Relaxed structures from a DFT study of SiN(C(CH3)(NCH(CH3)2))(CH(CH3)2) adsorbed on Si-terminated CoSi2(111)

They can include metastable forms and reference structures, such as a clean host or a free molecule. Learned potentials proposed many of the starting structures, and made any amorphous part.

A slab (C8Co48H17N2Si97), relaxed in rev-vdW-DF2 with the first 72 atoms held:
172
Lattice="13.1029 0 0 -6.5515 11.3475 0 0 0 30" pbc="T T F"
Si 4.368 0 6
Si 10.919 0 6
Si 1.092 1.891 6
Si 7.643 1.891 6
Si -2.184 3.783 6
Si 4.368 3.783 6
Si 1.092 5.674 6
Si 7.643 5.674 6
Si -2.184 7.565 6
Si 4.368 7.565 6
Si -5.46 9.456 6
Si 1.092 9.456 6
Co 2.184 0 6.772
Co 8.735 0 6.772
Co -1.092 1.891 6.772
Co 5.46 1.891 6.772
Co 2.184 3.783 6.772
Co 8.735 3.783 6.772
Co -1.092 5.674 6.772
Co 5.459 5.674 6.772
Co -4.368 7.565 6.772
Co 2.184 7.565 6.772
Co -1.092 9.456 6.772
Co 5.459 9.456 6.772
Si 0 0 7.544
Si 6.551 0 7.544
Si 3.276 1.891 7.544
Si 9.827 1.891 7.544
Si 0 3.783 7.544
Si 6.551 3.783 7.544
Si -3.276 5.674 7.544
Si 3.276 5.674 7.544
Si 0 7.565 7.544
Si 6.551 7.565 7.544
Si -3.276 9.456 7.544
Si 3.276 9.456 7.544
Si 2.184 0 9.088
Si 8.735 0 9.088
Si -1.092 1.891 9.088
Si 5.46 1.891 9.088
Si 2.184 3.783 9.088
Si 8.735 3.783 9.088
Si -1.092 5.674 9.088
Si 5.459 5.674 9.088
Si -4.368 7.565 9.088
Si 2.184 7.565 9.088
Si -1.092 9.456 9.088
Si 5.459 9.456 9.088
Co 0 0 9.861
Co 6.551 0 9.861
Co 3.276 1.891 9.861
Co 9.827 1.891 9.861
Co 0 3.783 9.861
Co 6.551 3.783 9.861
Co -3.276 5.674 9.861
Co 3.276 5.674 9.861
Co 0 7.565 9.861
Co 6.551 7.565 9.861
Co -3.276 9.456 9.861
Co 3.276 9.456 9.861
Si 4.368 0 10.633
Si 10.919 0 10.633
Si 1.092 1.891 10.633
Si 7.643 1.891 10.633
Si -2.184 3.783 10.633
Si 4.368 3.783 10.633
Si 1.092 5.674 10.633
Si 7.643 5.674 10.633
Si -2.184 7.565 10.633
Si 4.368 7.565 10.633
Si -5.46 9.456 10.633
Si 1.092 9.456 10.633
Si 6.562 0.005 12.164
Si 3.275 1.903 12.164
Si 9.82 1.89 12.189
Si 0.009 3.767 12.192
Si 6.554 3.787 12.179
Si -3.268 5.684 12.191
Si 3.279 5.666 12.189
Si -0.004 7.567 12.18
Si 6.557 7.576 12.191
Si -3.275 9.457 12.17
Si 3.258 9.456 12.192
Si -6.547 11.344 12.18
Co 4.374 0.011 12.869
Co -2.179 3.78 12.94
Co 1.087 5.678 12.93
Co 7.644 5.674 12.938
Co 4.364 7.567 12.941
Co 4.374 11.344 12.931
Co 1.111 1.871 12.959
Co 7.633 1.89 12.955
Co 4.373 3.773 12.956
Co -2.183 7.585 12.961
Co -5.442 9.467 12.961
Co 1.065 9.462 12.96
Si -1.087 1.886 13.717
Si 5.467 1.903 13.742
Si 2.179 3.788 13.725
Si 8.738 3.782 13.72
Si -1.096 5.678 13.717
Si 5.458 5.676 13.721
Si -4.367 7.566 13.732
Si 2.178 7.566 13.717
Si 5.466 9.454 13.718
Si 2.192 11.345 13.726
Si -1.103 9.458 13.758
Si -4.36 11.337 13.758
Si 4.378 0.018 15.024
Si 7.628 5.646 15.25
Si 1.074 5.702 15.245
Si 4.402 11.345 15.245
Si 1.128 1.854 15.267
Si 7.616 1.873 15.266
Si 4.367 3.749 15.266
Si -2.176 3.769 15.255
Si -2.199 7.62 15.295
Si 4.354 7.564 15.256
Si -5.404 9.468 15.294
Si 1.043 9.47 15.268
Co -1.038 1.877 16.027
Co 8.717 3.742 16.025
Co 2.151 3.824 16.028
Co 5.434 5.637 16.027
Co -1.109 5.704 16.013
Co 8.716 7.53 16.033
Co 2.146 7.604 16.027
Co 5.494 9.455 16.015
Co 2.237 11.34 16.029
Co 5.397 1.782 16.152
Co -1.213 9.585 16.172
Co -4.196 11.303 16.172
Si 9.875 1.889 16.697
Si 3.18 2.022 16.728
Si -0.026 3.815 16.699
Si 6.54 3.76 16.711
Si 9.818 5.627 16.661
Si 3.25 5.712 16.697
Si 6.518 7.533 16.667
Si -0.039 7.603 16.712
Si 3.317 9.449 16.699
Si -6.499 11.331 16.713
Si 0.163 11.332 16.733
Si -3.382 9.265 17.08
Si 4.388 0.039 17.485
H 8.677 7.452 18.55
N -3.419 9.162 18.971
H 4.545 2.722 19.097
H 6.722 1.358 19.171
N -2.276 11.186 19.288
H -2.282 6.771 19.515
C -4.11 7.939 19.489
H 7.076 8.941 19.644
C -2.882 10.081 19.785
H 3.13 2.187 20.046
C 4.229 2.242 20.035
C 6.389 0.911 20.119
C -3.174 6.92 20.143
C 4.862 0.862 20.215
H 9.405 5.954 20.203
C 7.682 8.227 20.223
H 0.28 11.254 20.203
H 7.109 7.29 20.293
H 6.782 1.535 20.935
H 4.552 2.892 20.863
H 4.616 0.54 21.23
H -2.841 7.18 21.157
H 7.8 8.62 21.242
C -2.932 9.907 21.283
H -3.402 8.97 21.561
H -1.917 9.914 21.706
H -3.503 10.723 21.749

A slab (C8Co48H17N2Si97), relaxed in rev-vdW-DF2 with the first 72 atoms held:
172
Lattice="13.1029 0 0 -6.5515 11.3475 0 0 0 30" pbc="T T F"
Si 4.368 0 6
Si 10.919 0 6
Si 1.092 1.891 6
Si 7.643 1.891 6
Si -2.184 3.783 6
Si 4.368 3.783 6
Si 1.092 5.674 6
Si 7.643 5.674 6
Si -2.184 7.565 6
Si 4.368 7.565 6
Si -5.46 9.456 6
Si 1.092 9.456 6
Co 2.184 0 6.772
Co 8.735 0 6.772
Co -1.092 1.891 6.772
Co 5.46 1.891 6.772
Co 2.184 3.783 6.772
Co 8.735 3.783 6.772
Co -1.092 5.674 6.772
Co 5.459 5.674 6.772
Co -4.368 7.565 6.772
Co 2.184 7.565 6.772
Co -1.092 9.456 6.772
Co 5.459 9.456 6.772
Si 0 0 7.544
Si 6.551 0 7.544
Si 3.276 1.891 7.544
Si 9.827 1.891 7.544
Si 0 3.783 7.544
Si 6.551 3.783 7.544
Si -3.276 5.674 7.544
Si 3.276 5.674 7.544
Si 0 7.565 7.544
Si 6.551 7.565 7.544
Si -3.276 9.456 7.544
Si 3.276 9.456 7.544
Si 2.184 0 9.088
Si 8.735 0 9.088
Si -1.092 1.891 9.088
Si 5.46 1.891 9.088
Si 2.184 3.783 9.088
Si 8.735 3.783 9.088
Si -1.092 5.674 9.088
Si 5.459 5.674 9.088
Si -4.368 7.565 9.088
Si 2.184 7.565 9.088
Si -1.092 9.456 9.088
Si 5.459 9.456 9.088
Co 0 0 9.861
Co 6.551 0 9.861
Co 3.276 1.891 9.861
Co 9.827 1.891 9.861
Co 0 3.783 9.861
Co 6.551 3.783 9.861
Co -3.276 5.674 9.861
Co 3.276 5.674 9.861
Co 0 7.565 9.861
Co 6.551 7.565 9.861
Co -3.276 9.456 9.861
Co 3.276 9.456 9.861
Si 4.368 0 10.633
Si 10.919 0 10.633
Si 1.092 1.891 10.633
Si 7.643 1.891 10.633
Si -2.184 3.783 10.633
Si 4.368 3.783 10.633
Si 1.092 5.674 10.633
Si 7.643 5.674 10.633
Si -2.184 7.565 10.633
Si 4.368 7.565 10.633
Si -5.46 9.456 10.633
Si 1.092 9.456 10.633
Si 0.005 0.01 12.191
Si 6.548 0.003 12.181
Si 3.277 1.892 12.17
Si 9.812 1.892 12.192
Si 0.005 3.781 12.181
Si 6.564 3.788 12.163
Si 3.275 5.688 12.162
Si 9.819 5.672 12.189
Si 0.009 7.551 12.192
Si 6.553 7.568 12.179
Si 3.279 9.448 12.189
Si -3.269 9.465 12.191
Co 10.916 0.001 12.94
Co -2.177 3.78 12.931
Co 4.375 3.796 12.864
Co -2.18 7.562 12.94
Co -5.459 9.456 12.939
Co 1.087 9.46 12.932
Co 4.368 0.019 12.959
Co 1.109 1.901 12.959
Co 7.62 1.899 12.959
Co 1.112 5.657 12.96
Co 7.633 5.672 12.959
Co 4.372 7.555 12.959
Si 2.184 -0.001 13.734
Si 8.73 0.003 13.718
Si -1.085 1.889 13.717
Si 8.745 3.781 13.73
Si -1.086 5.67 13.718
Si 5.467 5.687 13.747
Si -4.365 7.564 13.722
Si 2.179 7.572 13.731
Si -1.097 9.461 13.718
Si 5.458 9.457 13.722
Si 5.449 1.892 13.752
Si 2.19 3.774 13.754
Si 4.378 3.8 15.013
Si -2.146 3.78 15.246
Si 1.072 9.487 15.247
Si 4.35 0.053 15.291
Si 1.148 1.903 15.292
Si 7.594 1.909 15.269
Si 1.135 5.638 15.271
Si 7.613 5.652 15.271
Si 4.365 7.527 15.271
Si -2.179 7.553 15.255
Si 7.629 9.429 15.251
Si 4.356 11.346 15.255
Co 8.699 0.041 16.026
Co -1.055 1.888 16.014
Co 8.793 3.775 16.035
Co -1.037 5.663 16.026
Co 8.716 7.524 16.027
Co 2.15 7.61 16.037
Co 5.435 9.418 16.027
Co -1.113 9.486 16.015
Co -4.387 11.313 16.039
Co 5.346 2.013 16.154
Co 2.349 3.743 16.161
Co 5.395 5.561 16.165
Si 6.513 0.037 16.708
Si 9.872 1.882 16.699
Si 0.051 3.767 16.709
Si -3.226 5.674 16.697
Si 6.537 7.54 16.717
Si -0.03 7.599 16.7
Si -3.287 9.41 16.672
Si 3.253 9.499 16.697
Si 6.519 11.314 16.671
Si 6.725 3.767 16.76
Si 3.178 5.818 16.768
Si 3.164 1.692 17.087
Si 4.375 3.798 17.432
H -4.357 11.219 18.61
N 3.156 1.619 18.982
N 4.325 3.622 19.226
H 5.441 5.327 19.162
C 2.452 0.419 19.533
H 0.514 1.396 19.504
C 3.733 2.541 19.77
H -2.239 10.678 19.82
C 5.006 4.724 19.978
H 3.233 5.979 19.993
C 1.103 0.75 20.173
H 6.819 3.556 20.263
H -3.7 9.813 20.328
C -3.212 10.8 20.32
H -6.012 11.162 20.312
C 4.024 5.658 20.688
C 6.2 4.273 20.823
H 6.824 5.152 21.039
H 4.565 6.556 21.021
H 1.172 1.244 21.153
C 3.784 2.356 21.261
H -3.039 11.091 21.364
H 4.697 1.802 21.527
H 2.928 1.788 21.626
H 3.545 5.212 21.571
H 3.808 3.316 21.779
H 5.918 3.823 21.783
